Relaxed structures: I-42m Ag2ZnSnS4(103) on R-3m MgB9N(01-15)

1 cell of Ag2ZnSnS4(103) on 1 of MgB9N(01-15), with [010] along [2-1-10]; the film is strained by +1.4% and +0.5% in the plane and −0.9% along its normal. The learned potential PET-MAD placed the film on the substrate, for up to three pairs of terminations. DFT then relaxed up to 6 Å on each side of the interface, with the rest of the substrate held and the rest of the film rigid, and the same atoms of each slab alone.

The interface (14 Ag, 108 B, 12 Mg, 12 N, 28 S, 7 Sn and 7 Zn atoms), relaxed in r2SCAN+rVV10:
188
Lattice="5.4759 0 0 -2.7379 10.3321 0 0 0 53.76" pbc="T T F"
Mg 2.738 5.805 6.731
B -0.011 5.584 6.969
B 1.888 8.005 7.349
B -1.889 8.007 7.353
B -1.332 9.628 7.502
B 1.326 9.626 7.505
B 0.002 0.324 7.647
B 0.862 6.778 7.839
B -0.867 6.78 7.851
N -0.001 10.081 7.999
B 2.737 2.641 8.064
N -0.001 1.611 8.231
B -0.869 5.066 8.327
B 0.869 5.067 8.32
B 2.732 9.067 8.414
B 2.737 1.072 8.742
B 1.276 2.125 8.808
B 4.197 2.125 8.806
B 1.84 3.83 8.883
B 3.637 3.829 8.886
B 0.002 6.211 9.263
Mg 2.741 6.781 9.639
Mg 0.012 8.635 9.573
B 2.736 9.203 10.038
B 1.849 1.264 10.318
B 3.623 1.263 10.319
B 1.282 2.975 10.4
B 4.193 2.974 10.4
B 2.736 4.027 10.457
B 0.874 0.033 10.946
B 4.599 0.03 10.948
B 0.001 6.258 10.98
N 0 3.318 11.134
N 2.738 5.366 11.166
B 2.737 2.442 11.294
B -1.855 8.671 11.409
B 1.856 8.669 11.411
B 0 4.661 11.842
B -1.455 5.718 11.891
B 1.455 5.718 11.891
B -0.885 7.414 11.974
B 0.885 7.414 11.974
B 2.738 9.81 12.351
Mg 2.738 0.009 12.613
Mg 0 1.966 12.743
B 2.738 2.497 13.005
B -0.885 4.893 13.382
B 0.885 4.893 13.382
B -1.455 6.589 13.464
B 1.455 6.589 13.464
B 0 7.645 13.514
B 1.867 3.651 13.977
B 3.609 3.651 13.977
B 2.738 9.869 14.041
N 2.738 6.937 14.202
N 0 8.998 14.208
B 1.867 1.951 14.433
B 3.609 1.951 14.433
B 0 6.065 14.369
B 2.738 8.289 14.896
B -1.283 9.346 14.945
B 1.283 9.346 14.945
B 0.885 0.71 15.028
B 4.591 0.71 15.028
B 2.738 3.106 15.405
Mg 0 3.636 15.667
Mg 2.738 5.594 15.797
B 0 6.124 16.059
B -1.853 8.52 16.436
B 1.853 8.52 16.436
B -1.283 10.217 16.519
B 1.283 10.217 16.519
B 0 0.941 16.568
B -0.871 7.279 17.031
B 0.871 7.279 17.031
B 2.738 3.165 17.095
N 2.738 0.232 17.256
N 0 2.293 17.262
B 2.738 9.693 17.423
B -0.871 5.579 17.488
B 0.871 5.579 17.488
B 2.738 1.585 17.95
B 1.283 2.641 18
B 4.193 2.641 18
B 1.853 4.337 18.082
B 3.623 4.337 18.082
B 0 6.734 18.46
Mg 2.738 7.264 18.721
Mg 0 9.221 18.851
B 2.738 9.752 19.113
B 1.853 1.816 19.49
B 3.623 1.816 19.49
B 1.283 3.512 19.573
B 4.193 3.512 19.573
B 2.738 4.569 19.622
B 0.882 0.571 20.074
B 4.611 0.574 20.098
B 0.014 6.803 20.151
N 0 3.872 20.29
N 2.747 5.921 20.314
B 2.719 2.985 20.477
B -1.849 9.202 20.536
B 1.875 9.213 20.568
B 0.011 5.218 20.991
B -1.442 6.264 21.051
B 1.465 6.263 21.053
B -0.873 7.961 21.145
B 0.898 7.962 21.157
B 0.054 0.036 21.515
Mg 2.751 0.6 21.844
Mg 0.008 2.571 21.898
B 2.689 3.009 22.163
B -0.884 5.415 22.524
B 0.901 5.422 22.531
B -1.452 7.119 22.641
B 1.458 7.103 22.654
B 0.004 8.169 22.706
B 1.882 4.207 23.15
B 3.61 4.174 23.086
B 0.094 0.126 23.203
N 2.746 7.591 23.259
N 0.024 9.515 23.417
B 3.592 2.43 23.506
B -0.002 6.566 23.529
B 1.852 2.509 23.66
B 2.688 8.851 23.875
B 4.567 1.221 24.148
B -1.254 9.901 24.081
B 1.327 9.911 24.081
B 0.813 1.315 24.276
B 2.837 3.659 24.507
Mg -0.067 3.574 24.908
S 0.246 6.141 25.371
S 1.401 0.236 25.819
Ag 3.812 0.916 26.32
S 3.266 3.727 26.309
Sn 1.109 8.426 26.308
Zn -1.371 5.708 27.137
S 2.907 7.526 27.715
S 4.751 1.34 28.58
Ag -1.94 9.79 28.568
Sn 1.084 3.164 28.663
S -0.341 5.186 29.161
Ag 1.153 7.163 29.505
S -0.228 9.282 30.245
Zn 3.627 0.968 30.565
S 2.366 2.869 30.82
Ag 3.651 5.009 31.291
S 2.307 7.1 31.803
Sn -1.787 9.078 32.097
S 5.041 0.721 32.392
Ag 0.919 2.814 32.902
S -0.372 4.949 33.375
Zn 0.96 6.857 33.707
S -0.372 8.764 34.041
Ag 3.651 0.571 34.512
S 2.307 2.663 35.024
Sn 3.688 4.641 35.318
S 2.303 6.615 35.614
Ag -1.819 8.709 36.123
S 5.104 0.511 36.596
Zn 0.96 2.419 36.928
S -0.372 4.326 37.263
Ag 0.913 6.466 37.733
S -0.431 8.557 38.245
Sn 3.688 0.203 38.54
S 2.303 2.178 38.835
Ag 3.657 4.272 39.344
S 2.366 6.406 39.817
Zn -1.778 8.314 40.149
S 2.366 10.221 40.484
Ag 0.913 2.028 40.955
S -0.431 4.12 41.467
Sn 0.951 6.098 41.761
S -0.435 8.072 42.056
Ag 0.939 10.133 42.593
S 2.38 1.941 43.064
Zn 3.712 3.852 43.377
S 2.535 5.864 43.592
Ag -1.439 7.974 44.475
S 2.278 9.959 44.736
Sn 0.854 1.674 44.956
S -0.223 3.859 45.195
Ag 1.032 6.492 45.328
Zn 0.469 9.687 46.203
Ag 3.59 2.799 46.45
S -0.372 7.735 46.73
S 2.005 1.189 47.048

The strained slab of I-42m Ag2ZnSnS4(103) alone (14 Ag, 28 S, 7 Sn and 7 Zn atoms), relaxed in r2SCAN+rVV10:
56
Lattice="5.4759 0 0 -2.7379 10.3321 0 0 0 35.84" pbc="T T F"
S -0.538 5.776 7.116
S -0.25 9.738 7.341
Sn 0.517 7.63 8.02
S 2.176 3.547 8.525
Ag 3.278 1.311 8.634
Zn 3.615 5.297 8.952
S 2.468 7.416 9.385
Ag -1.549 9.577 9.515
S 5.104 1.175 10.303
Sn 0.941 3.215 10.551
S -0.487 5.15 10.882
Ag 0.861 7.25 11.359
S -0.411 9.39 11.835
Zn 3.682 0.961 12.171
S 2.332 2.865 12.512
Ag 3.617 5.004 12.983
S 2.273 7.096 13.495
Sn -1.822 9.074 13.789
S 5.006 0.716 14.084
Ag 0.885 2.81 14.594
S -0.406 4.944 15.067
Zn 0.926 6.852 15.399
S -0.406 8.759 15.733
Ag 3.617 0.567 16.204
S 2.273 2.658 16.716
Sn 3.654 4.636 17.01
S 2.269 6.611 17.306
Ag -1.853 8.705 17.815
S 5.07 0.507 18.288
Zn 0.926 2.415 18.62
S -0.406 4.322 18.954
Ag 0.879 6.462 19.425
S -0.465 8.553 19.937
Sn 3.654 0.199 20.232
S 2.269 2.174 20.527
Ag 3.623 4.267 21.036
S 2.332 6.401 21.509
Zn -1.812 8.31 21.841
S 2.332 10.216 22.176
Ag 0.879 2.024 22.647
S -0.465 4.116 23.158
Sn 0.916 6.093 23.453
S -0.469 8.068 23.748
Ag 0.905 10.129 24.285
S 2.345 1.937 24.756
Zn 3.678 3.847 25.069
S 2.501 5.86 25.284
Ag -1.473 7.97 26.167
S 2.244 9.955 26.428
Sn 0.82 1.67 26.648
S -0.258 3.854 26.887
Ag 0.997 6.487 27.019
Zn 0.435 9.683 27.895
Ag 3.556 2.795 28.142
S -0.406 7.731 28.422
S 1.971 1.185 28.74

The interface (14 Ag, 108 B, 12 Mg, 12 N, 28 S, 7 Sn and 7 Zn atoms), relaxed in r2SCAN+rVV10:
188
Lattice="5.4759 0 0 -2.7379 10.3321 0 0 0 53.76" pbc="T T F"
Mg -0.567 3.257 6.705
B -0.041 5.476 6.792
B -1.891 7.983 7.242
B 1.86 7.984 7.211
B -1.345 9.636 7.379
B 1.313 9.641 7.367
B -0.009 0.32 7.478
B 0.856 6.698 7.549
B -0.888 6.709 7.597
B 2.77 2.631 7.798
N -0.016 10.075 7.87
N -0.002 1.68 8.017
B 0.882 5.038 8.147
B -0.893 5.066 8.21
B 2.709 9.051 8.251
B 2.73 1.074 8.588
B 1.301 2.121 8.643
B 4.187 2.083 8.71
B 1.854 3.809 8.718
B 3.622 3.812 8.761
B 0.014 6.202 9.07
Mg 2.711 6.499 9.199
Mg 0.001 8.571 9.383
B 2.726 9.191 9.88
B 3.611 1.246 10.18
B 1.841 1.26 10.159
B 1.284 2.971 10.233
B 4.187 2.96 10.263
B 2.729 4.009 10.314
B 0.864 0.031 10.774
B 4.593 0.02 10.79
B 0.006 6.266 10.8
N 0.001 3.312 10.977
N 2.737 5.36 10.998
B 2.728 2.427 11.147
B -1.86 8.665 11.241
B 1.858 8.659 11.248
B 0 4.661 11.672
B -1.455 5.718 11.721
B 1.455 5.718 11.721
B -0.885 7.414 11.804
B 0.885 7.414 11.804
B 2.738 9.81 12.181
Mg 2.738 0.009 12.443
Mg 0 1.966 12.573
B 2.738 2.497 12.835
B -0.885 4.893 13.212
B 0.885 4.893 13.212
B -1.455 6.589 13.295
B 1.455 6.589 13.295
B 0 7.645 13.344
B 1.867 3.651 13.807
B 3.609 3.651 13.807
B 2.738 9.869 13.871
N 2.738 6.937 14.032
N 0 8.998 14.039
B 0 6.065 14.2
B 1.867 1.951 14.264
B 3.609 1.951 14.264
B 2.738 8.289 14.726
B -1.283 9.346 14.776
B 1.283 9.346 14.776
B 0.885 0.71 14.858
B 4.591 0.71 14.858
B 2.738 3.106 15.236
Mg 0 3.636 15.498
Mg 2.738 5.594 15.627
B 0 6.124 15.889
B -1.853 8.52 16.266
B 1.853 8.52 16.266
B -1.283 10.217 16.349
B 1.283 10.217 16.349
B 0 0.941 16.398
B 2.738 3.165 16.925
B -0.871 7.279 16.861
B 0.871 7.279 16.861
N 2.738 0.232 17.086
N 0 2.293 17.093
B -0.871 5.579 17.318
B 0.871 5.579 17.318
B 2.738 9.693 17.254
B 2.738 1.585 17.781
B 1.283 2.641 17.83
B 4.193 2.641 17.83
B 1.853 4.337 17.913
B 3.623 4.337 17.913
B 0 6.734 18.29
Mg 2.738 7.264 18.552
Mg 0 9.221 18.682
B 2.738 9.752 18.944
B 1.853 1.816 19.321
B 3.623 1.816 19.321
B 1.283 3.512 19.403
B 4.193 3.512 19.403
B 2.738 4.569 19.453
B 0.864 0.585 19.898
B 4.605 0.586 19.899
B -0.016 6.811 19.97
N -0.002 3.87 20.132
N 2.725 5.923 20.139
B 2.759 2.981 20.324
B -1.877 9.22 20.38
B 1.863 9.218 20.372
B -0.02 5.225 20.815
B -1.469 6.268 20.874
B 1.436 6.27 20.865
B -0.902 7.976 20.964
B 0.88 7.976 20.956
B -0.011 0.088 21.318
Mg 2.719 0.661 21.603
Mg -0.063 2.879 22.002
B 2.782 3.03 22.045
B 0.87 5.431 22.345
B -0.912 5.438 22.381
B -1.469 7.124 22.435
B 1.442 7.123 22.424
B -0.003 8.168 22.493
B 1.845 4.189 22.908
B 0.012 0.182 22.991
B 3.584 4.221 23.04
N 2.722 7.517 23.131
N 0.011 9.495 23.229
B -0.01 6.617 23.334
B 1.837 2.535 23.431
B 3.582 2.544 23.632
B 2.712 8.869 23.741
B -1.324 9.843 23.771
B 1.311 9.88 23.845
B 0.879 1.27 23.933
B 4.544 1.206 24.109
B 2.575 3.735 24.397
Mg 2.54 6.161 24.766
S -0.003 6.671 25.182
S 0.287 1.128 25.722
Ag -1.529 8.782 25.881
Sn 1.287 3.652 26.288
S 3.018 6.477 27.229
Zn -0.924 4.6 27.639
S 3.136 2.784 27.761
S -0.121 8.793 28.521
Ag 3.779 0.584 28.607
Sn 1.483 7.009 29.042
S 0.272 5 29.584
Ag 1.653 2.823 29.749
S 0.149 0.863 30.298
Zn -1.227 9.278 30.594
S 2.873 7.42 30.985
Ag -1.317 5.281 31.456
S 2.814 3.189 31.968
Sn 4.196 1.211 32.262
S 0.072 9.568 32.558
Ag 1.427 7.475 33.067
S 0.136 5.341 33.54
Zn 1.468 3.433 33.872
S 0.136 1.526 34.206
Ag -1.317 9.718 34.677
S 2.814 7.627 35.189
Sn -1.28 5.649 35.484
S 2.81 3.674 35.779
Ag 4.165 1.58 36.288
S 0.135 9.778 36.761
Zn 1.468 7.87 37.093
S 0.136 5.963 37.428
Ag 1.421 3.823 37.899
S 0.076 1.732 38.41
Sn -1.28 10.086 38.705
S 2.81 8.111 39
Ag -1.311 6.018 39.509
S 2.874 3.884 39.983
Zn 4.206 1.975 40.314
S 2.873 0.069 40.649
Ag 1.421 8.261 41.12
S 0.076 6.169 41.632
Sn 1.458 4.191 41.926
S 0.072 2.217 42.221
Ag 1.446 0.156 42.758
S 2.887 8.348 43.229
Zn -1.256 6.437 43.542
S 3.043 4.425 43.757
Ag 4.544 2.315 44.64
S 2.785 0.33 44.901
Sn 1.362 8.615 45.121
S 0.284 6.431 45.36
Ag 1.539 3.797 45.493
Zn 0.976 0.602 46.368
Ag -1.379 7.49 46.615
S 0.135 2.554 46.895
S 2.513 9.1 47.214

The interface (14 Ag, 108 B, 12 Mg, 12 N, 28 S, 7 Sn and 7 Zn atoms), relaxed in r2SCAN+rVV10:
188
Lattice="5.4759 0 0 -2.7379 10.3321 0 0 0 53.76" pbc="T T F"
B 2.738 2.757 6.884
N 0.001 1.923 6.993
B 2.737 1.238 7.504
B 1.237 2.193 7.548
B 4.237 2.191 7.543
B -0.856 5.292 7.537
B 0.859 5.289 7.529
B 1.834 3.972 7.703
B 3.644 3.973 7.708
B 0.004 6.573 7.92
Mg -0.033 9.169 8.133
Mg 2.728 6.858 8.357
B 2.743 9.163 8.719
B 1.838 1.294 9.043
B 3.637 1.291 9.041
B 1.284 3.019 9.187
B 4.192 3.017 9.186
B 2.737 4.059 9.266
B 0.864 0.037 9.617
B 4.61 0.031 9.611
B -0.001 6.276 9.714
N 0 3.339 9.911
N 2.738 5.391 9.963
B 2.738 2.456 10.055
B -1.851 8.69 10.14
B 1.854 8.688 10.13
B 0 4.695 10.584
B -1.45 5.746 10.645
B 1.45 5.745 10.645
B -0.887 7.446 10.715
B 0.89 7.446 10.713
B 2.737 9.849 11.065
Mg 0.002 10.316 11.345
Mg 0.005 1.968 11.486
B 2.738 2.497 11.744
B -0.885 4.893 12.121
B 0.885 4.893 12.121
B -1.455 6.589 12.204
B 1.455 6.589 12.204
B 0 7.645 12.253
B 1.867 3.651 12.716
B 3.609 3.651 12.716
B 2.738 9.869 12.78
N 2.738 6.937 12.941
N 0 8.998 12.947
B 0 6.065 13.109
B 1.867 1.951 13.173
B 3.609 1.951 13.173
B 2.738 8.289 13.635
B -1.283 9.346 13.685
B 1.283 9.346 13.685
B 0.885 0.71 13.768
B 4.591 0.71 13.768
B 2.738 3.106 14.145
Mg 0 3.636 14.407
Mg 2.738 5.594 14.536
B 0 6.124 14.798
B -1.853 8.52 15.175
B 1.853 8.52 15.175
B 0 0.941 15.308
B -1.283 10.217 15.258
B 1.283 10.217 15.258
B 2.738 3.165 15.834
B -0.871 7.279 15.77
B 0.871 7.279 15.77
N 2.738 0.232 15.995
N 0 2.293 16.002
B -0.871 5.579 16.227
B 0.871 5.579 16.227
B 2.738 9.693 16.163
B 2.738 1.585 16.69
B 1.283 2.641 16.739
B 4.193 2.641 16.739
B 1.853 4.337 16.822
B 3.623 4.337 16.822
B 0 6.734 17.199
Mg 2.738 7.264 17.461
Mg 0 9.221 17.591
B 2.738 9.752 17.853
B 1.853 1.816 18.23
B 3.623 1.816 18.23
B 1.283 3.512 18.312
B 4.193 3.512 18.312
B 2.738 4.569 18.362
B 0.871 0.574 18.825
B 4.604 0.574 18.825
B 0 6.792 18.889
N 0 3.86 19.05
N 2.738 5.921 19.056
B 2.738 2.989 19.217
B -1.867 9.207 19.281
B 1.867 9.207 19.281
B 0 5.212 19.744
B -1.455 6.269 19.793
B 1.455 6.269 19.793
B -0.885 7.965 19.876
B 0.885 7.965 19.876
B -0.001 0.022 20.249
Mg 2.752 0.558 20.509
Mg 0.015 2.485 20.626
B 2.752 3.049 20.914
B -0.879 5.455 21.273
B 0.894 5.456 21.291
B 1.456 7.147 21.374
B -1.456 7.151 21.359
B 0 8.204 21.414
B -0.006 0.094 21.929
B 1.893 4.216 21.889
B 3.627 4.217 21.872
N 2.736 7.514 22.082
N -0.008 9.553 22.101
B 1.881 2.517 22.34
B 3.634 2.5 22.304
B -0.004 6.627 22.289
B 2.707 8.856 22.781
B -1.291 9.903 22.831
B 1.272 9.912 22.842
B 0.889 1.266 22.894
B 4.6 1.267 22.908
B 2.817 3.657 23.3
Mg 0.052 4.363 23.4
Mg 3.005 6.37 23.801
B -0.138 6.648 24.002
B -1.895 9.095 24.335
B 1.465 0.448 24.393
B 4.001 0.442 24.437
B 0.014 1.437 24.432
B 1.813 9.076 24.36
B -0.864 7.88 24.743
B 0.783 7.884 24.977
N 2.723 0.853 25.073
S 1.142 6.07 25.312
B 2.739 10.265 25.333
S 0.175 3.034 25.402
Sn 2.7 2.876 25.482
Ag -0.688 9.145 26.635
S 3.49 6.788 27.172
Ag 5.304 0.306 27.529
S 3.499 2.887 27.783
Zn -1.016 4.933 27.987
S 0.621 9.208 28.715
Sn 1.939 7.205 28.961
S 0.765 5.106 29.359
Ag 1.955 2.846 29.724
S 0.515 0.881 30.104
Zn -0.804 9.411 30.571
S 3.385 7.471 30.877
Ag -0.806 5.331 31.348
S 3.326 3.24 31.86
Sn 4.708 1.262 32.154
S 0.584 9.619 32.45
Ag 1.938 7.526 32.959
S 0.647 5.392 33.432
Zn 1.979 3.483 33.764
S 0.647 1.577 34.098
Ag -0.806 9.769 34.569
S 3.326 7.677 35.081
Sn -0.768 5.7 35.376
S 3.322 3.725 35.671
Ag 4.676 1.631 36.18
S 0.647 9.829 36.653
Zn 1.98 7.921 36.985
S 0.647 6.014 37.32
Ag 1.932 3.874 37.791
S 0.588 1.783 38.302
Sn -0.768 10.137 38.597
S -2.154 8.162 38.892
Ag -0.8 6.069 39.401
S 3.385 3.934 39.874
Zn 4.717 2.026 40.206
S 3.385 0.119 40.541
Ag 1.932 8.312 41.012
S 0.588 6.22 41.524
Sn 1.97 4.242 41.818
S 0.584 2.268 42.113
Ag 1.958 0.207 42.65
S -2.077 8.399 43.121
Zn -0.744 6.488 43.434
S 3.554 4.476 43.649
Ag -0.42 2.366 44.532
S 3.297 0.381 44.793
Sn 1.873 8.666 45.013
S 0.796 6.481 45.252
Ag 2.051 3.848 45.385
Zn 1.488 0.653 46.26
Ag -0.867 7.541 46.507
S 0.647 2.605 46.787
S 3.024 9.151 47.105
